Relaxed point defects in CsZn4Ga3Al2Se9Te3 (P1)

Each is one defect in a periodic cell, named by the atoms that it adds and removes. Nearby atoms may have rearranged, and its site needn't be the most stable one. Unless it was free, the lattice is the bulk crystal's, which may come from another functional.

One Al vacancy (Al5Cs3Ga9Se27Te9Zn12, charge -3), loosely relaxed in r2SCAN+rVV10:
65
Lattice="-6.2228 3.6155 -7.6853 -5.4172 4.8501 7.6884 8.8761 12.0902 -7.6797" pbc="T T T"
Ga 1.653 12.608 -11.98
Zn 0.162 17.638 -10.342
Se 2.519 13.786 -10.042
Se -0.917 15.478 -9.459
Al 4.309 12.473 -9.181
Se -1.7 8.89 -8.943
Se 3.499 10.43 -8.28
Ga -0.054 7.426 -8.042
Ga -2.773 15.932 -8.042
Cs 0.002 12.061 -7.765
Cs -6.11 3.727 -7.691
Zn -3.483 9.071 -7.232
Te -3.49 13.601 -7.078
Te 5.433 13.633 -7.109
Te 1.655 15.357 -6.636
Te -4.656 6.946 -6.511
Te 0.946 8.795 -5.972
Te -1.776 17.299 -5.995
Ga -2.782 5.729 -5.405
Se -2.627 10.428 -5.311
Se 6.223 10.36 -5.348
Ga -5.431 14.053 -5.295
Ga 3.558 14.165 -5.311
Se -3.618 3.536 -4.82
Se -6.323 11.92 -4.799
Se 2.582 12.012 -4.831
Al 2.654 7.217 -4.701
Al -0.038 15.744 -4.699
Se -7.198 5.027 -4.341
Ga -1.069 8.96 -4.286
Se 1.79 5.091 -4.192
Se -0.948 13.614 -4.206
Zn 4.385 10.79 -3.751
Zn -4.564 10.599 -3.677
Se -1.835 6.861 -3.421
Se -4.577 15.347 -3.439
Se 4.356 15.378 -3.412
Zn -5.436 4.019 -3.204
Zn -8.015 12.338 -3.058
Zn 0.897 12.401 -3.098
Se -5.308 8.48 -2.915
Se 3.561 8.549 -2.923
Se 0.827 17.033 -2.891
Zn 0.057 5.533 -2.524
Zn -2.683 14 -2.525
Se -9.052 10.174 -2.366
Se -0.13 10.204 -2.366
Se -0.895 3.397 -1.768
Se -3.579 11.864 -1.777
Al -7.171 8.83 -1.615
Al 1.631 8.825 -1.512
Se -4.498 5.228 -1.293
Se 1.739 13.726 -1.232
Se -8.117 6.843 -0.646
Se 0.854 6.814 -0.593
Ga -2.744 3.976 -0.296
Cs -2.767 8.316 -0.107
Zn -6.219 5.66 0.379
Zn -0.054 13.988 0.426
Te -6.183 9.977 0.609
Te -1.075 11.636 1.037
Te -1.663 5.115 1.726
Se -5.368 6.783 2.378
Ga -3.633 5.374 3.3
Zn -7.234 7.21 3.925

One Al vacancy (Al5Cs3Ga9Se27Te9Zn12, charge -2, atomic moments summing to 0.6 μB), loosely relaxed in r2SCAN+rVV10:
65
Lattice="-6.2228 3.6155 -7.6853 -5.4172 4.8501 7.6884 8.8761 12.0902 -7.6797" pbc="T T T"
Ga 1.656 12.599 -11.981
Zn 0.221 17.63 -10.38
Se 2.531 13.776 -10.038
Se -0.883 15.492 -9.487
Al 4.34 12.475 -9.182
Se -1.832 8.845 -8.857
Se 3.522 10.445 -8.269
Ga -2.75 15.944 -8.063
Ga -0.092 7.446 -8.021
Cs -0.005 12.05 -7.765
Zn -3.612 9.089 -7.133
Te -3.468 13.609 -7.082
Te 5.462 13.645 -7.109
Te 1.648 15.345 -6.653
Te -4.806 6.869 -6.415
Te 0.928 8.802 -5.964
Te -1.767 17.284 -5.991
Ga -2.815 5.683 -5.317
Se -2.667 10.424 -5.283
Se 6.251 10.395 -5.331
Ga -5.42 14.084 -5.307
Ga 3.548 14.151 -5.337
Se -3.597 3.467 -4.818
Se -6.32 11.956 -4.786
Se 2.582 12.003 -4.834
Al 2.661 7.233 -4.707
Al -0.034 15.723 -4.701
Se -7.076 5.042 -4.395
Ga -1.075 8.973 -4.27
Se 1.778 5.105 -4.223
Se -0.956 13.601 -4.196
Zn 4.38 10.78 -3.753
Zn -4.579 10.643 -3.64
Se 4.416 15.35 -3.453
Se -1.852 6.868 -3.403
Se -4.581 15.347 -3.425
Zn -5.387 3.923 -3.177
Zn -8.033 12.367 -3.072
Zn 0.897 12.398 -3.098
Se -5.296 8.499 -2.909
Se 3.564 8.547 -2.915
Se 0.848 17.019 -2.901
Zn 0.06 5.53 -2.541
Zn -2.677 14.011 -2.507
Se -9.05 10.181 -2.378
Se -0.139 10.205 -2.352
Se -0.874 3.39 -1.771
Se -3.608 11.889 -1.739
Al -7.185 8.825 -1.629
Al 1.635 8.833 -1.506
Se -4.483 5.23 -1.324
Se 1.764 13.738 -1.253
Se -8.093 6.818 -0.679
Se 0.811 6.826 -0.599
Ga -2.734 3.977 -0.318
Cs -2.796 8.399 -0.108
Cs -11.54 8.485 -0.102
Zn -6.197 5.633 0.363
Zn -0.012 14.028 0.421
Te -6.288 10.003 0.616
Te -1.057 11.684 1.037
Te -1.656 5.204 1.666
Se -5.33 6.776 2.344
Ga -3.617 5.362 3.293
Zn -7.177 7.169 3.918

One interstitial Se atom (Al6Cs3Ga9Se28Te9Zn12, charge -2), loosely relaxed in r2SCAN+rVV10:
67
Lattice="-6.2228 3.6155 -7.6853 -5.4172 4.8501 7.6884 8.8761 12.0902 -7.6797" pbc="T T T"
Ga 1.949 13.045 -12.123
Se -0.38 10.406 -11.304
Zn 0.05 17.631 -10.231
Se 2.559 14.078 -10.018
Al 4.063 12.23 -9.537
Se -0.834 15.497 -9.413
Se -1.843 8.72 -8.831
Se 3.578 10.328 -8.146
Ga -2.711 16.037 -7.984
Ga -0.012 7.535 -7.919
Cs 0.066 11.927 -7.891
Zn -3.559 9.184 -7.201
Te 5.267 13.551 -7.248
Te -3.434 13.669 -6.989
Te -4.554 6.823 -6.647
Te 1.512 15.312 -6.568
Te -1.566 17.66 -6.277
Te 1.057 8.8 -5.935
Ga -5.599 13.978 -5.534
Se 6.277 10.434 -5.39
Ga 3.473 14.114 -5.387
Ga -2.633 5.66 -5.339
Se -2.638 10.4 -5.325
Se -6.47 11.778 -4.993
Se 2.683 11.923 -4.857
Se -3.594 3.551 -4.795
Al -6.258 7.223 -4.725
Al -0.407 15.7 -4.654
Ga -0.941 8.984 -4.354
Se -7.147 5.102 -4.256
Al 3.549 7.011 -4.33
Se 1.95 5.208 -4.175
Se -0.737 13.317 -4.205
Zn -4.593 10.771 -3.888
Zn 4.505 10.849 -3.728
Se -2.728 15.749 -3.691
Se -1.793 6.884 -3.446
Se 4.337 15.31 -3.445
Zn -5.244 4.088 -3.062
Zn -7.968 12.303 -3.114
Zn 1.075 12.26 -3.076
Se -5.317 8.539 -2.967
Se 0.778 16.976 -2.957
Se 3.463 8.808 -2.768
Zn 0.165 5.58 -2.57
Se -9.046 10.145 -2.372
Se -0.2 10.194 -2.328
Zn -2.29 13.666 -2.328
Se -3.743 11.806 -1.865
Se -0.868 3.42 -1.816
Al -7.204 8.87 -1.532
Al 1.569 8.914 -1.395
Se 1.783 13.708 -1.265
Se -4.401 5.348 -1.187
Se -7.995 6.845 -0.664
Se 0.799 6.832 -0.565
Ga -2.792 3.767 -0.394
Cs -2.711 8.403 -0.115
Zn -6.226 5.502 0.458
Zn 0.061 13.913 0.458
Te -6.116 9.973 0.621
Te -1.223 11.653 0.799
Te -1.779 5.108 1.659
Se -5.347 6.772 2.385
Ga -3.734 5.32 3.383
Zn -7.247 7.099 3.946
Cs -5.525 4.947 7.426

One interstitial Se atom (Al6Cs3Ga9Se28Te9Zn12, charge -1, atomic moments summing to 0.6 μB), loosely relaxed in r2SCAN+rVV10:
67
Lattice="-6.2228 3.6155 -7.6853 -5.4172 4.8501 7.6884 8.8761 12.0902 -7.6797" pbc="T T T"
Ga 1.961 13.102 -12.102
Se -0.57 10.241 -11.166
Zn 0.062 17.643 -10.254
Se 2.562 14.122 -10.005
Al 4.049 12.269 -9.498
Se -0.842 15.511 -9.413
Se -1.754 8.664 -8.924
Se 3.576 10.322 -8.149
Ga -2.714 16.058 -7.982
Ga 0.079 7.477 -7.918
Cs 0.11 11.979 -7.832
Zn -3.507 9.238 -7.247
Te 5.244 13.561 -7.236
Te -3.416 13.673 -6.974
Te -4.506 6.861 -6.692
Te 1.488 15.342 -6.549
Te -1.58 17.67 -6.257
Te 1.112 8.751 -5.91
Ga -5.567 13.887 -5.477
Se 6.267 10.445 -5.358
Ga 3.443 14.14 -5.384
Ga -2.627 5.671 -5.35
Se -2.574 10.402 -5.35
Se -6.417 11.703 -4.985
Se 2.658 11.94 -4.869
Se -3.599 3.57 -4.811
Al -6.24 7.245 -4.767
Al -0.467 15.724 -4.643
Al 3.324 7.06 -4.378
Se -7.132 5.125 -4.291
Ga -0.918 8.966 -4.339
Se 1.914 5.144 -4.181
Se -0.768 13.348 -4.214
Zn -4.522 10.704 -3.864
Zn 4.482 10.897 -3.73
Se -2.837 15.764 -3.661
Se -1.79 6.883 -3.446
Se 4.33 15.308 -3.441
Zn -8.002 12.206 -3.177
Zn -5.239 4.129 -3.076
Zn 1.055 12.284 -3.091
Se -5.294 8.506 -2.967
Se 0.735 16.98 -2.956
Se 3.469 8.826 -2.774
Zn 0.13 5.544 -2.566
Se -9.056 10.114 -2.368
Se -0.193 10.206 -2.329
Zn -2.292 13.682 -2.335
Se -0.882 3.397 -1.816
Se -3.655 11.766 -1.845
Al -7.2 8.847 -1.553
Al 1.58 8.936 -1.39
Se 1.793 13.728 -1.286
Se -4.399 5.362 -1.185
Se -8.008 6.841 -0.666
Se 0.839 6.831 -0.597
Ga -2.806 3.766 -0.402
Cs -2.692 8.408 -0.105
Zn 0.1 13.987 0.437
Zn -6.231 5.506 0.452
Te -6.113 9.96 0.603
Te -1.105 11.684 0.877
Te -1.789 5.109 1.644
Se -5.357 6.766 2.388
Ga -3.743 5.305 3.372
Zn -7.267 7.094 3.934
Cs -5.523 4.958 7.442

One interstitial Te atom (Al6Cs3Ga9Se27Te10Zn12, charge -2), loosely relaxed in r2SCAN+rVV10:
67
Lattice="-6.2228 3.6155 -7.6853 -5.4172 4.8501 7.6884 8.8761 12.0902 -7.6797" pbc="T T T"
Ga 1.658 12.589 -11.991
Zn 0.292 17.294 -10.068
Se 2.389 13.797 -9.981
Se -1.15 15.427 -9.536
Al 4.166 12.521 -9.062
Se -1.782 8.92 -8.868
Se 3.388 10.44 -8.224
Ga -0.146 7.384 -8.055
Ga -2.802 15.956 -7.867
Cs -0.127 11.985 -7.775
Cs -2.723 20.43 -7.744
Zn -3.594 9.124 -7.219
Te -3.519 13.562 -7.047
Te 5.456 13.636 -7.029
Te 1.387 15.269 -6.957
Te -4.725 6.838 -6.568
Te 0.84 8.698 -5.996
Te -1.715 17.221 -5.87
Ga 3.26 13.939 -5.658
Ga -2.781 5.639 -5.363
Se -2.713 10.365 -5.288
Se 6.186 10.402 -5.262
Ga -5.438 14.103 -5.309
Se 2.353 11.763 -5.023
Se -3.544 3.439 -4.844
Se -6.392 11.99 -4.77
Al -6.648 7.197 -4.669
Al 2.574 7.188 -4.69
Al 0.458 15.603 -4.493
Se -6.941 4.8 -4.191
Se 1.696 5.059 -4.227
Ga -1.086 8.955 -4.232
Se -0.907 13.652 -4.17
Zn 4.199 10.756 -3.851
Zn -4.606 10.706 -3.74
Te 2.994 15.227 -3.536
Se -1.9 6.824 -3.437
Se -4.607 15.339 -3.419
Zn 1.158 12.816 -3.175
Zn -5.154 3.74 -3.049
Se -5.463 8.483 -2.97
Zn -8.053 12.488 -3.036
Se 3.516 8.517 -2.941
Se 0.604 17.277 -2.778
Zn 0.026 5.53 -2.526
Zn -2.658 14.027 -2.537
Se -0.17 10.222 -2.391
Se -9.109 10.356 -2.327
Se -3.659 11.86 -1.797
Se -0.852 3.389 -1.719
Al -7.484 8.679 -1.712
Al 1.593 8.895 -1.549
Se -4.449 5.218 -1.271
Se 1.569 13.604 -0.925
Se 0.867 6.847 -0.66
Se -8.107 6.707 -0.513
Ga -2.715 3.952 -0.278
Cs -2.849 8.546 -0.302
Zn -6.19 5.447 0.429
Te -6.342 9.917 0.495
Zn -0.233 14.03 0.608
Te -1.144 11.638 1.074
Te -1.56 5.604 1.388
Se -5.369 6.768 2.303
Ga -3.464 5.721 3.232
Se -2.759 3.521 3.778
Zn -7.138 7.203 3.968

One interstitial Te atom (Al6Cs3Ga9Se27Te10Zn12, charge -1, atomic moments summing to 0.6 μB), loosely relaxed in r2SCAN+rVV10:
67
Lattice="-6.2228 3.6155 -7.6853 -5.4172 4.8501 7.6884 8.8761 12.0902 -7.6797" pbc="T T T"
Ga 1.68 12.585 -12.011
Zn 0.303 17.357 -10.051
Se 2.378 13.818 -9.998
Se -1.054 15.421 -9.548
Al 4.153 12.555 -9.059
Se -1.773 8.949 -8.874
Se 3.427 10.439 -8.271
Ga -0.155 7.399 -8.067
Ga -2.74 15.922 -7.919
Cs -0.081 12.012 -7.786
Cs -2.709 20.493 -7.645
Zn -3.587 9.145 -7.228
Te -3.492 13.555 -7.065
Te 5.424 13.657 -6.998
Te 1.488 15.287 -6.819
Te -4.74 6.884 -6.563
Te 0.851 8.719 -6.015
Te -1.703 17.198 -5.902
Ga 3.286 13.889 -5.504
Ga -2.819 5.656 -5.364
Se -2.707 10.38 -5.288
Se 6.247 10.4 -5.342
Ga -5.418 14.126 -5.328
Se 2.393 11.71 -4.997
Se -3.583 3.459 -4.842
Se -6.377 12.017 -4.793
Al -6.688 7.242 -4.672
Al 2.607 7.213 -4.732
Al 0.423 15.571 -4.422
Se 1.723 5.089 -4.252
Ga -1.115 8.901 -4.304
Se -6.97 4.853 -4.191
Se -0.919 13.608 -4.179
Zn 4.289 10.731 -3.867
Zn -4.616 10.707 -3.744
Se -1.917 6.816 -3.431
Se -4.596 15.349 -3.43
Te 2.955 15.145 -3.308
Zn 0.818 12.212 -3.186
Zn -8.031 12.522 -3.052
Zn -5.185 3.786 -3.044
Se -5.491 8.5 -2.967
Se 3.557 8.512 -2.961
Se 0.582 17.323 -2.796
Zn -2.679 14.005 -2.554
Zn 0.036 5.533 -2.548
Se -0.211 10.107 -2.367
Se -9.105 10.406 -2.301
Se -3.665 11.851 -1.795
Se -0.867 3.407 -1.71
Al -7.484 8.728 -1.676
Al 1.654 8.852 -1.55
Se -4.467 5.246 -1.26
Se 1.595 13.457 -1.178
Se 0.86 6.843 -0.664
Se -8.113 6.742 -0.491
Ga -2.737 3.972 -0.273
Cs -2.895 8.57 -0.259
Zn -6.187 5.507 0.447
Te -6.355 9.947 0.522
Zn -0.146 14.068 0.487
Te -1.095 11.677 1.024
Te -1.577 5.629 1.392
Se -5.382 6.781 2.352
Ga -3.444 5.789 3.262
Se -2.824 3.549 3.776
Zn -7.168 7.262 3.972

One interstitial Cs atom (Al6Cs4Ga9Se27Te9Zn12, charge +1), loosely relaxed in r2SCAN+rVV10:
67
Lattice="-6.2228 3.6155 -7.6853 -5.4172 4.8501 7.6884 8.8761 12.0902 -7.6797" pbc="T T T"
Ga 1.644 12.619 -12.002
Zn 0.011 17.545 -10.233
Se 2.533 13.809 -10.052
Se -0.902 15.416 -9.431
Al 4.267 12.403 -9.196
Se -1.716 8.911 -8.752
Se 3.455 10.389 -8.282
Ga -0.003 7.451 -8
Ga -2.785 15.908 -8.032
Cs 0.023 12.038 -7.766
Zn -3.6 9.209 -7.184
Te 5.397 13.553 -7.11
Te -3.454 13.58 -7.036
Te -4.534 6.788 -6.732
Te 1.614 15.262 -6.696
Te 1.095 8.811 -6.032
Te -1.785 17.273 -5.998
Ga -2.658 5.5 -5.49
Se 6.204 10.363 -5.352
Ga 3.48 14.071 -5.364
Se -2.609 10.363 -5.275
Ga -5.381 14.13 -5.314
Se -3.648 3.432 -4.864
Se 2.582 11.93 -4.861
Al -6.277 7.032 -4.809
Al -0.063 15.7 -4.738
Al 2.755 7.287 -4.627
Se -6.271 12.022 -4.638
Ga -0.884 8.938 -4.415
Se -0.95 13.566 -4.256
Se -7.183 4.952 -4.245
Se 1.808 5.328 -3.755
Zn -4.481 10.761 -3.752
Se -1.684 6.743 -3.703
Zn 4.379 10.762 -3.734
Se 4.273 15.206 -3.381
Se -4.589 15.383 -3.426
Zn 0.942 12.463 -3.154
Zn -5.296 3.904 -3.104
Se -5.54 8.525 -3.122
Zn -7.944 12.454 -2.887
Se 0.788 16.929 -2.867
Se 3.652 8.547 -2.829
Zn -2.648 14.08 -2.61
Se 0.038 10.197 -2.5
Se -9.118 10.184 -2.43
Zn -0.061 5.55 -2.254
Se -0.927 3.33 -1.757
Se -3.601 11.956 -1.82
Al -7.353 8.797 -1.607
Cs -2.735 8.747 -1.484
Al 1.686 8.816 -1.467
Se -4.437 5.313 -1.295
Se 1.725 13.688 -1.222
Se -8.15 6.797 -0.642
Ga -2.85 3.785 -0.409
Se 0.694 6.925 -0.402
Cs 3.448 16.857 -0.116
Zn -6.269 5.513 0.315
Zn -0.075 13.98 0.408
Te -6.111 9.887 0.48
Te -1.092 11.586 1.03
Cs -2.941 8.169 1.606
Te -1.81 4.948 1.697
Se -5.571 6.493 2.45
Ga -3.807 5.18 3.416
Zn -7.357 7.067 4.013

One interstitial Zn atom (Al6Cs3Ga9Se27Te9Zn13, charge +2), loosely relaxed in r2SCAN+rVV10:
67
Lattice="-6.2228 3.6155 -7.6853 -5.4172 4.8501 7.6884 8.8761 12.0902 -7.6797" pbc="T T T"
Ga 1.545 12.625 -11.902
Zn -0.087 17.519 -10.336
Se 2.507 13.802 -10.005
Se -0.899 15.41 -9.468
Al 4.297 12.446 -9.158
Se -1.734 8.86 -8.928
Se 3.487 10.424 -8.271
Ga -2.849 15.858 -8.171
Ga -0.01 7.494 -8.051
Cs -0.014 12.003 -7.744
Zn -3.503 9.188 -7.269
Te -3.465 13.577 -7.078
Te 5.404 13.616 -7.057
Te -4.544 6.812 -6.662
Te 1.632 15.302 -6.644
Te 0.974 8.806 -5.975
Te -1.856 17.093 -5.942
Ga -2.591 5.751 -5.386
Se -2.644 10.389 -5.325
Se 6.256 10.438 -5.336
Ga -5.412 14.103 -5.325
Ga 3.479 14.08 -5.291
Se 2.558 11.94 -4.822
Se -6.323 11.951 -4.828
Al -6.21 7.248 -4.693
Al 2.686 7.222 -4.708
Al -0.015 15.604 -4.651
Se -3.507 3.59 -4.598
Ga -1.015 8.984 -4.293
Se -7.147 5.111 -4.237
Se 1.793 5.083 -4.242
Se -0.97 13.513 -4.224
Zn 4.353 10.703 -3.773
Zn -4.503 10.772 -3.756
Se -1.823 6.867 -3.422
Se -4.569 15.326 -3.414
Se 4.314 15.355 -3.405
Zn 0.868 12.347 -3.091
Zn -7.995 12.408 -3.106
Zn -5.464 3.918 -2.967
Se -5.309 8.532 -2.891
Se 3.589 8.499 -2.896
Se 0.793 17.009 -2.903
Zn 0.122 5.545 -2.555
Zn -2.65 13.98 -2.523
Se -9.063 10.198 -2.336
Se -0.138 10.174 -2.344
Se -3.563 11.827 -1.769
Se -0.793 3.385 -1.72
Al 1.647 8.807 -1.516
Al -7.22 8.95 -1.527
Se -4.378 5.254 -1.257
Se 1.74 13.74 -1.275
Se -7.921 6.747 -0.73
Se 0.818 6.796 -0.587
Ga -2.699 3.834 -0.335
Cs 3.31 16.963 -0.194
Cs -2.624 8.437 -0.092
Zn -0.025 14.045 0.42
Zn -6.039 5.469 0.493
Te -6.093 9.972 0.616
Te -1.034 11.71 1.031
Zn -9.075 6.93 1.309
Te -1.706 5.197 1.705
Se -5.296 6.78 2.388
Ga -3.665 5.341 3.409
Zn -7.072 7.077 4.042

One interstitial Zn atom (Al6Cs3Ga9Se27Te9Zn13, charge +1, atomic moments summing to 0.5 μB), relaxed in r2SCAN+rVV10:
67
Lattice="-6.2228 3.6155 -7.6853 -5.4172 4.8501 7.6884 8.8761 12.0902 -7.6797" pbc="T T T"
Ga 1.538 12.597 -11.922
Zn -0.077 17.528 -10.348
Se 2.511 13.797 -10.022
Se -0.926 15.422 -9.464
Al 4.299 12.442 -9.171
Se -1.74 8.863 -8.929
Se 3.466 10.428 -8.272
Ga -2.858 15.881 -8.127
Ga -0.029 7.476 -8.048
Cs -0.017 12.025 -7.75
Zn -3.513 9.216 -7.273
Te -3.484 13.576 -7.083
Te 5.432 13.596 -7.074
Te -4.534 6.854 -6.667
Te 1.631 15.29 -6.661
Te 0.967 8.808 -5.986
Te -1.896 17.16 -5.965
Ga -2.614 5.747 -5.365
Se -2.633 10.41 -5.333
Se 6.219 10.427 -5.313
Ga -5.417 14.097 -5.319
Ga 3.491 14.088 -5.322
Se -6.335 11.947 -4.83
Se 2.544 11.959 -4.825
Al -6.208 7.234 -4.697
Al 2.675 7.225 -4.71
Al -0.047 15.695 -4.693
Se -3.565 3.637 -4.644
Se -7.144 5.095 -4.257
Ga -1.012 8.997 -4.293
Se 1.78 5.092 -4.232
Se -0.968 13.57 -4.229
Zn 4.325 10.721 -3.756
Zn -4.502 10.77 -3.769
Se -1.815 6.889 -3.42
Se -4.604 15.312 -3.395
Se 4.305 15.352 -3.422
Zn -8.008 12.404 -3.105
Zn 0.857 12.396 -3.101
Zn -5.431 3.926 -2.987
Se -5.3 8.542 -2.911
Se 3.565 8.506 -2.896
Se 0.82 16.978 -2.861
Zn 0.09 5.515 -2.541
Zn -2.658 13.989 -2.533
Se -0.145 10.203 -2.352
Se -9.054 10.205 -2.348
Se -3.577 11.83 -1.774
Se -0.817 3.348 -1.742
Al 1.625 8.823 -1.517
Al -7.224 8.925 -1.546
Se 1.726 13.752 -1.265
Se -4.396 5.253 -1.237
Se -7.968 6.776 -0.799
Se 0.799 6.807 -0.599
Ga -2.707 3.829 -0.347
Cs -2.645 8.434 -0.085
Cs 3.467 16.905 -0.09
Zn -0.043 14.059 0.421
Zn -6.104 5.508 0.48
Te -6.116 9.964 0.612
Te -1.04 11.705 1.035
Zn -8.514 6.549 1.594
Te -1.701 5.178 1.702
Se -5.274 6.792 2.387
Ga -3.665 5.342 3.403
Zn -7.147 7.074 3.993

One interstitial Ga atom (Al6Cs3Ga10Se27Te9Zn12, charge +3), loosely relaxed in r2SCAN+rVV10:
67
Lattice="-6.2228 3.6155 -7.6853 -5.4172 4.8501 7.6884 8.8761 12.0902 -7.6797" pbc="T T T"
Ga 1.688 12.753 -12.04
Zn 0.042 17.691 -10.276
Se 2.499 13.906 -10.067
Se -0.913 15.527 -9.495
Al 4.324 12.617 -9.246
Se -1.729 8.959 -9.003
Se 3.467 10.528 -8.327
Ga -2.753 16.074 -8.089
Ga -0.172 7.522 -7.967
Cs 0 12.153 -7.843
Zn -3.524 9.258 -7.341
Te 5.444 13.647 -7.101
Te -3.427 13.708 -7.129
Te -4.522 6.923 -6.703
Te 1.615 15.392 -6.698
Te 0.939 8.889 -6.02
Te -1.771 17.415 -6.041
Ga -2.699 5.681 -5.361
Se -2.644 10.504 -5.394
Ga -5.3 14.036 -5.357
Ga 3.511 14.224 -5.38
Se 6.232 10.534 -5.313
Se -3.607 3.543 -4.865
Se -6.39 12.002 -4.877
Se 2.547 12.063 -4.922
Al -0.031 15.892 -4.764
Al -6.212 7.245 -4.733
Al 2.524 7.283 -4.643
Ga -1.144 8.954 -4.414
Se -7.141 5.136 -4.276
Se 1.736 5.127 -4.259
Se -0.979 13.722 -4.248
Zn -4.622 10.621 -3.99
Zn 4.321 10.881 -3.769
Se -4.584 15.441 -3.485
Se -1.877 6.918 -3.435
Se 4.321 15.392 -3.444
Zn 0.985 12.622 -3.19
Zn -5.294 4.002 -3.148
Zn -8.064 12.425 -3.102
Se -5.312 8.551 -2.91
Se 3.534 8.611 -2.942
Se 0.837 17.083 -2.908
Zn 0.043 5.562 -2.554
Ga -2.654 14.242 -2.623
Se -0.039 10.28 -2.534
Se -9.059 10.254 -2.391
Se -3.711 12.062 -1.98
Se -0.851 3.422 -1.788
Al -7.288 8.891 -1.557
Al 1.67 8.853 -1.465
Se -4.442 5.286 -1.273
Se 1.749 13.853 -1.281
Zn -1.647 11.266 -1.112
Se -8.105 6.874 -0.644
Se 0.766 6.876 -0.608
Ga -2.736 3.895 -0.389
Cs -2.796 8.244 0.016
Zn -6.216 5.653 0.383
Zn 0.05 14.272 0.382
Te -6.131 10.007 0.576
Te -0.955 11.922 1.226
Te -1.729 5.174 1.711
Se -5.353 6.826 2.345
Ga -3.736 5.399 3.369
Zn -7.212 7.223 3.916
Cs -5.352 4.951 7.542

One interstitial Ga atom (Al6Cs3Ga10Se27Te9Zn12, charge +1), loosely relaxed in r2SCAN+rVV10:
67
Lattice="-6.2228 3.6155 -7.6853 -5.4172 4.8501 7.6884 8.8761 12.0902 -7.6797" pbc="T T T"
Ga 1.646 12.587 -11.999
Zn 0.024 17.563 -10.214
Se 2.511 13.822 -10.058
Se -0.894 15.42 -9.445
Al 4.256 12.444 -9.169
Se -1.675 8.803 -8.89
Se 3.465 10.402 -8.282
Ga -2.776 15.92 -8.042
Cs 0.025 12.032 -7.78
Zn -3.495 9.167 -7.275
Te -3.441 13.573 -7.097
Te 5.425 13.605 -7.081
Te -4.579 6.827 -6.736
Te 1.64 15.297 -6.646
Te 1.046 8.777 -6.035
Te -1.776 17.268 -5.992
Ga -2.725 5.552 -5.456
Se -2.617 10.381 -5.352
Se 6.24 10.375 -5.352
Ga -5.384 14.077 -5.357
Ga 3.511 14.091 -5.327
Se -6.341 11.936 -4.866
Se 2.605 11.943 -4.857
Se -3.686 3.462 -4.845
Al -6.292 7.219 -4.797
Al 2.741 7.233 -4.72
Al -0.069 15.705 -4.711
Ga -0.954 8.964 -4.4
Se -7.186 5.099 -4.263
Se -0.946 13.563 -4.254
Se 1.819 5.183 -3.893
Zn -4.527 10.738 -3.812
Zn 4.4 10.743 -3.752
Se -1.779 6.799 -3.651
Zn -2.02 2.28 -3.587
Se -4.575 15.32 -3.455
Se 4.322 15.277 -3.38
Zn 0.949 12.462 -3.157
Zn -5.353 3.956 -3.103
Se -5.364 8.499 -3.006
Zn -7.886 12.305 -3.034
Se 3.653 8.484 -2.912
Se 0.775 16.956 -2.844
Zn -2.642 14.009 -2.576
Se 0.018 10.207 -2.513
Zn -0.064 5.545 -2.394
Se -9.032 10.155 -2.338
Se -3.559 11.828 -1.854
Se -0.927 3.371 -1.725
Al -7.242 8.752 -1.557
Al 1.71 8.821 -1.547
Se -4.452 5.313 -1.274
Se 1.745 13.71 -1.239
Cs -2.423 8.551 -0.949
Se -8.119 6.787 -0.595
Se 0.828 6.853 -0.551
Ga -5.365 12.261 -0.358
Ga -2.822 3.865 -0.334
Cs 3.452 16.87 -0.086
Zn -6.231 5.54 0.367
Zn -0.056 13.998 0.41
Te -6.111 9.89 0.579
Te -1.065 11.605 0.989
Te -1.794 5.262 1.665
Ga -3.808 8.302 1.868
Se -5.568 6.545 2.567
Ga -3.705 5.256 3.457

One interstitial Ga atom (Al6Cs3Ga10Se27Te9Zn12, charge +2, atomic moments summing to 0.6 μB), loosely relaxed in r2SCAN+rVV10:
67
Lattice="-6.2228 3.6155 -7.6853 -5.4172 4.8501 7.6884 8.8761 12.0902 -7.6797" pbc="T T T"
Ga 1.65 12.575 -12
Zn 0.011 17.551 -10.225
Se 2.511 13.804 -10.053
Se -0.89 15.412 -9.451
Al 4.269 12.436 -9.18
Se -1.674 8.806 -8.932
Se 3.469 10.397 -8.295
Ga -2.769 15.927 -8.05
Cs 0.034 12.058 -7.796
Zn -3.462 9.155 -7.276
Te -3.435 13.572 -7.114
Te 5.435 13.576 -7.08
Te -4.581 6.834 -6.731
Te 1.657 15.291 -6.644
Te 1.037 8.802 -6.026
Te -1.769 17.269 -5.99
Se -2.612 10.386 -5.363
Se 6.253 10.371 -5.354
Ga -5.364 14.086 -5.36
Ga -2.807 5.601 -5.335
Ga 3.518 14.073 -5.327
Se -3.684 3.452 -4.861
Se -6.329 11.929 -4.903
Al -6.268 7.223 -4.771
Al 2.762 7.274 -4.762
Se 2.598 11.936 -4.85
Al -0.068 15.698 -4.72
Ga -0.966 8.983 -4.374
Se -7.173 5.106 -4.255
Se -0.936 13.554 -4.264
Se 1.841 5.165 -3.922
Zn -4.519 10.736 -3.823
Zn 4.41 10.746 -3.765
Zn -2.037 2.279 -3.585
Se -1.797 6.841 -3.567
Se -4.571 15.309 -3.447
Se 4.321 15.296 -3.392
Zn -5.364 3.907 -3.108
Zn -7.831 12.238 -3.052
Zn 0.936 12.441 -3.143
Se -5.315 8.491 -2.973
Se 3.649 8.482 -2.924
Se 0.798 16.953 -2.861
Zn -2.628 13.998 -2.587
Se -0.031 10.193 -2.467
Zn -0.085 5.523 -2.397
Se -9.011 10.141 -2.345
Se -3.517 11.787 -1.857
Se -0.907 3.343 -1.737
Al -7.231 8.711 -1.586
Al 1.708 8.824 -1.558
Se -4.417 5.282 -1.303
Se 1.76 13.715 -1.258
Se -8.114 6.777 -0.598
Se 0.871 6.814 -0.591
Cs -2.341 8.427 -0.629
Ga -5.302 12.35 -0.407
Ga -2.808 3.83 -0.328
Cs 3.452 16.849 -0.079
Zn -6.23 5.493 0.275
Zn -0.031 14.03 0.385
Te -6.24 10.021 0.565
Te -1.035 11.63 0.982
Te -1.762 5.244 1.661
Ga -4.38 8.612 1.936
Se -5.532 6.545 2.51
Ga -3.646 5.245 3.441
